Relaxed surfaces of VTiPd2Si2 (P21/m)

Miller indices refer to the conventional cell with roughly a = 6.2 Å, b = 3.8 Å, c = 7.3 Å, beta = 90.3°. A slab's termination, or an adsorbate's site, needn't be the most stable one. Unless it was free, the lattice is the bulk crystal's, which may come from another functional.

A (210) slab (40 Pd, 40 Si, 20 Ti and 20 V atoms), relaxed in r2SCAN:
120
Lattice="9.8126 0 0 -0.038 14.6716 0 0 0 25.616" pbc="T T F"
Si 2.727 4.572 7.365
Si 7.59 6.465 7.355
Si 2.708 11.908 7.365
Si 7.571 13.801 7.355
V 5.278 5.054 7.714
Ti 0.309 6.007 7.709
V 5.259 12.39 7.714
Ti 0.29 13.343 7.709
Pd 8.007 4.165 7.934
Pd 3.07 6.847 7.904
Pd 7.988 11.5 7.934
Pd 3.051 14.183 7.904
Pd 5.738 0.455 8.128
Pd 0.875 3.284 8.144
Pd 5.719 7.791 8.128
Pd 0.856 10.62 8.144
Si 1.251 0.966 8.472
Ti 8.484 1.324 8.498
V 3.577 2.462 8.5
Si 6.134 2.765 8.469
Si 1.232 8.302 8.472
Ti 8.465 8.66 8.498
V 3.558 9.798 8.5
Si 6.115 10.1 8.469
Si 9.544 4.522 9.814
Si 4.583 6.428 9.762
Si 9.525 11.858 9.814
Si 4.564 13.763 9.762
V 2.329 4.988 9.949
Ti 7.204 6.03 9.946
V 2.31 12.324 9.949
Ti 7.185 13.365 9.946
Pd 5.081 4.117 10.306
Pd 0.158 6.853 10.285
Pd 5.062 11.453 10.306
Pd 0.139 14.188 10.285
Pd 2.772 0.502 10.514
Pd 2.753 7.838 10.514
Pd 7.693 3.208 10.552
Pd 7.673 10.544 10.552
Ti 5.537 1.328 10.819
V 0.625 2.332 10.843
Ti 5.518 8.664 10.819
V 0.606 9.668 10.843
Si 3.198 2.784 11.014
Si 3.179 10.119 11.014
Si 8.135 0.916 11.054
Si 8.116 8.251 11.054
Si 6.617 4.567 12.215
Si 1.674 6.409 12.171
Si 6.598 11.903 12.215
Si 1.655 13.745 12.171
V 9.194 4.96 12.341
Ti 4.27 6.038 12.331
V 9.175 12.295 12.341
Ti 4.251 13.374 12.331
Pd 2.105 4.114 12.684
Pd 7.005 6.862 12.7
Pd 2.086 11.45 12.684
Pd 6.986 14.198 12.7
Pd 9.669 0.466 12.916
Pd 4.757 3.214 12.932
Pd 9.65 7.802 12.916
Pd 4.738 10.55 12.932
Ti 2.591 1.29 13.285
V 7.481 2.369 13.275
Ti 2.572 8.626 13.285
V 7.462 9.704 13.275
Si 5.188 0.919 13.445
Si 0.245 2.761 13.401
Si 5.169 8.255 13.445
Si 0.226 10.097 13.401
Si 3.664 4.545 14.601
Si 8.54 6.413 14.562
Si 3.645 11.88 14.601
Si 8.521 13.748 14.562
V 6.237 4.996 14.773
Ti 1.325 6 14.797
V 6.218 12.332 14.773
Ti 1.306 13.336 14.797
Pd 8.982 4.12 15.064
Pd 4.09 6.826 15.102
Pd 8.963 11.456 15.064
Pd 4.071 14.162 15.102
Pd 6.704 0.476 15.331
Pd 1.781 3.211 15.31
Pd 6.685 7.811 15.331
Pd 1.761 10.547 15.31
Ti 9.471 1.299 15.67
V 4.533 2.34 15.667
Ti 9.452 8.634 15.67
V 4.514 9.676 15.667
Si 7.13 2.806 15.802
Si 7.111 10.142 15.802
Si 2.279 0.901 15.854
Si 2.26 8.236 15.854
Si 0.728 4.564 17.147
V 3.285 4.866 17.116
Ti 8.19 6.004 17.117
Si 5.611 6.362 17.144
Si 0.709 11.899 17.147
V 3.266 12.202 17.116
Ti 8.171 13.34 17.117
Si 5.592 13.698 17.144
Pd 5.987 4.044 17.472
Pd 1.124 6.873 17.488
Pd 5.968 11.38 17.472
Pd 1.105 14.209 17.488
Pd 3.792 0.481 17.712
Pd 8.667 3.164 17.682
Pd 3.773 7.817 17.712
Pd 8.648 10.499 17.682
Ti 6.552 1.321 17.907
V 1.584 2.274 17.902
Ti 6.533 8.657 17.907
V 1.565 9.609 17.902
Si 9.085 0.863 18.261
Si 4.135 2.756 18.251
Si 9.066 8.199 18.261
Si 4.116 10.092 18.251

A (11-2) slab (40 Pd, 40 Si, 20 Ti and 20 V atoms), relaxed in r2SCAN:
120
Lattice="7.2894 0 0 -0.6551 19.5522 0 0 0 25.7225" pbc="T T F"
Si 5.35 0.798 7.347
Si 1.378 10.575 7.347
Si 0.912 3.176 7.435
Si 4.229 12.952 7.435
Pd 2.881 8.61 7.459
Pd 6.198 18.386 7.459
Ti 2.961 1.477 7.849
Ti 6.278 11.253 7.849
Pd 2.956 4.293 8.042
Pd 0.255 5.386 7.962
Pd 6.273 14.069 8.042
Pd 3.573 15.162 7.962
V 4.837 6.448 8.09
V 0.864 16.224 8.09
V 5.609 3.255 8.289
V 1.637 13.031 8.289
Si 2.305 6.568 8.386
Si 5.622 16.344 8.386
Ti 0.259 8.439 8.451
Si 5.06 9.022 8.451
Ti 3.576 18.215 8.451
Si 1.088 18.798 8.451
Pd 0.251 1.222 8.564
Pd 3.568 10.998 8.564
Pd 5.035 0.912 9.819
Pd 1.062 10.688 9.819
Si 3.561 2.884 9.876
Si 6.145 5.29 9.863
Si -0.411 12.66 9.876
Si 2.173 15.066 9.863
Ti 1.011 3.608 10.11
Ti 4.328 13.384 10.11
V 2.997 8.532 10.216
V 6.314 18.308 10.216
Pd 0.965 6.503 10.443
Pd 5.676 7.62 10.41
Pd 4.282 16.279 10.443
Pd 1.704 17.396 10.41
V 3.625 5.55 10.498
V -0.348 15.326 10.498
Ti 2.305 0.685 10.692
Ti 5.622 10.461 10.692
Si 7.105 1.41 10.974
Si 3.132 11.186 10.974
Pd 5.625 3.336 11.115
Si 0.512 8.776 11.105
Pd 1.653 13.112 11.115
Si 3.829 18.552 11.105
Pd 3.042 3.07 12.216
Si 1.573 5.015 12.237
Pd 6.359 12.846 12.216
Si 4.89 14.792 12.237
Si 4.169 7.43 12.263
Si 0.197 17.206 12.263
Ti 6.325 5.729 12.55
Ti 2.353 15.505 12.55
V 4.991 0.976 12.702
V 1.019 10.752 12.702
Pd 3.718 9.723 12.778
Pd -0.254 19.499 12.778
Pd 6.284 8.617 12.945
Pd 2.312 18.393 12.945
V 1.694 7.588 13.021
V 5.012 17.364 13.021
Ti 0.36 2.835 13.173
Ti 3.677 12.611 13.173
Si 2.516 1.134 13.459
Si 5.113 3.548 13.486
Pd 3.643 5.493 13.506
Si 5.833 10.91 13.459
Si 1.14 13.324 13.486
Pd -0.329 15.27 13.506
Pd 1.061 5.228 14.608
Si 2.201 9.564 14.618
Pd 4.378 15.004 14.608
Si 5.518 19.34 14.618
Si 6.87 7.154 14.748
Si 2.898 16.93 14.748
Ti 4.381 7.878 15.031
Ti 0.408 17.654 15.031
V 3.061 3.014 15.224
V 6.378 12.79 15.224
Pd 1.009 0.944 15.313
Pd 5.721 2.061 15.279
Pd 4.326 10.72 15.313
Pd 1.748 11.837 15.279
V 3.689 0.031 15.506
V -0.284 9.808 15.506
Ti 5.675 4.956 15.612
Ti 1.702 14.732 15.612
Si 3.125 5.68 15.847
Si 6.442 15.456 15.847
Si 0.54 3.274 15.859
Pd 1.651 7.652 15.903
Si 3.857 13.05 15.859
Pd 4.968 17.428 15.903
Pd 6.435 7.342 17.158
Pd 2.462 17.118 17.158
Ti 6.426 0.125 17.272
Si 4.38 1.996 17.336
Si 4.943 9.318 17.271
Ti 2.454 9.901 17.272
Si 0.408 11.772 17.336
Si 0.971 19.094 17.271
V 1.077 5.309 17.433
V 4.394 15.085 17.433
V 1.849 2.115 17.633
V 5.166 11.892 17.633
Pd 3.729 4.271 17.681
Pd -0.243 14.047 17.681
Pd 6.43 3.178 17.76
Pd 2.458 12.954 17.76
Ti 3.725 7.087 17.874
Ti -0.247 16.863 17.874
Si 5.774 5.388 18.288
Pd -0.168 9.73 18.263
Si 1.802 15.164 18.288
Pd 3.149 19.506 18.263
Si 1.335 7.765 18.376
Si 4.652 17.541 18.376

A (100) slab (16 Pd, 16 Si, 8 Ti and 8 V atoms), relaxed in r2SCAN:
48
Lattice="3.7927 0 0 0 14.6716 0 0 0 26.77" pbc="T T F"
V 0.948 2.273 7.695
V 0.948 9.609 7.695
Pd 0.948 6.833 8.157
Pd 0.948 14.169 8.157
Si 2.844 0.874 8.542
Si 2.844 8.21 8.542
Si 0.948 4.573 8.733
Si 0.948 11.909 8.733
Pd 2.844 3.217 9.371
Pd 2.844 10.553 9.371
Ti 2.844 6.003 10.098
Ti 2.844 13.339 10.098
Ti 0.948 1.252 10.414
Ti 0.948 8.587 10.414
Pd 0.948 4.086 11.218
Pd 0.948 11.422 11.218
Si 2.844 2.753 11.827
Si 2.844 10.089 11.827
Si 0.948 6.385 11.894
Si 0.948 13.72 11.894
Pd 2.844 0.472 12.453
Pd 2.844 7.808 12.453
V 2.844 4.948 13.186
V 2.844 12.283 13.186
V 0.948 2.388 13.584
V 0.948 9.724 13.584
Pd 0.948 6.864 14.317
Pd 0.948 14.2 14.317
Si 2.844 0.951 14.876
Si 0.948 4.583 14.943
Si 2.844 8.287 14.876
Si 0.948 11.918 14.943
Pd 2.844 3.25 15.552
Pd 2.844 10.585 15.552
Ti 2.844 6.084 16.356
Ti 2.844 13.42 16.356
Ti 0.948 1.333 16.672
Ti 0.948 8.669 16.672
Pd 0.948 4.119 17.399
Pd 0.948 11.454 17.399
Si 2.844 2.763 18.037
Si 2.844 10.098 18.037
Si 0.948 6.462 18.228
Si 0.948 13.797 18.228
Pd 2.844 0.502 18.613
Pd 2.844 7.838 18.613
V 2.844 5.063 19.075
V 2.844 12.399 19.075

A (10-1) slab (24 Pd, 24 Si, 12 Ti and 12 V atoms), relaxed in r2SCAN:
72
Lattice="3.7927 0 0 0 19.2033 0 0 0 27.7152" pbc="T T F"
Si 0.948 0.162 7.303
Si 0.948 9.763 7.303
V 2.844 7.96 7.631
V 2.844 17.562 7.631
Ti 0.948 2.803 7.918
Ti 0.948 12.404 7.918
Pd 2.844 4.939 8.15
Pd 2.844 14.541 8.15
Si 0.948 6.402 8.33
Si 0.948 16.004 8.33
Pd 2.844 0.919 8.661
Pd 2.844 10.52 8.661
Pd 0.948 8.611 9.553
Pd 0.948 18.213 9.553
Si 2.844 3.09 9.729
Si 2.844 12.691 9.729
Pd 0.948 4.521 10.156
Pd 0.948 14.123 10.156
Ti 2.844 6.696 10.437
Ti 2.844 16.297 10.437
V 0.948 1.672 10.774
V 0.948 11.273 10.774
Si 2.844 9.33 10.859
Si 2.844 18.931 10.859
Si 0.948 5.852 12.112
Si 0.948 15.453 12.112
V 2.844 3.887 12.192
V 2.844 13.489 12.192
Ti 0.948 8.456 12.469
Ti 0.948 18.058 12.469
Pd 2.844 1.041 12.855
Pd 2.844 10.642 12.855
Si 0.948 2.467 13.26
Si 0.948 12.069 13.26
Pd 2.844 6.541 13.453
Pd 2.844 16.143 13.453
Pd 0.948 4.63 14.262
Pd 0.948 14.231 14.262
Si 2.844 8.703 14.455
Si 2.844 18.305 14.455
Pd 0.948 0.528 14.86
Pd 0.948 10.13 14.86
Ti 2.844 2.714 15.246
Ti 2.844 12.316 15.246
V 0.948 7.283 15.524
V 0.948 16.885 15.524
Si 2.844 5.319 15.603
Si 2.844 14.92 15.603
Si 0.948 1.841 16.856
V 2.844 9.499 16.941
Si 0.948 11.443 16.856
V 2.844 19.101 16.941
Ti 0.948 4.475 17.278
Ti 0.948 14.077 17.278
Pd 2.844 6.649 17.559
Pd 2.844 16.251 17.559
Si 0.948 8.081 17.986
Si 0.948 17.683 17.986
Pd 2.844 2.56 18.162
Pd 2.844 12.161 18.162
Pd 0.948 0.65 19.054
Pd 0.948 10.252 19.054
Si 2.844 4.768 19.385
Si 2.844 14.37 19.385
Pd 0.948 6.231 19.565
Pd 0.948 15.833 19.565
Ti 2.844 8.368 19.797
Ti 2.844 17.969 19.797
V 0.948 3.21 20.084
V 0.948 12.812 20.084
Si 2.844 1.407 20.412
Si 2.844 11.009 20.412
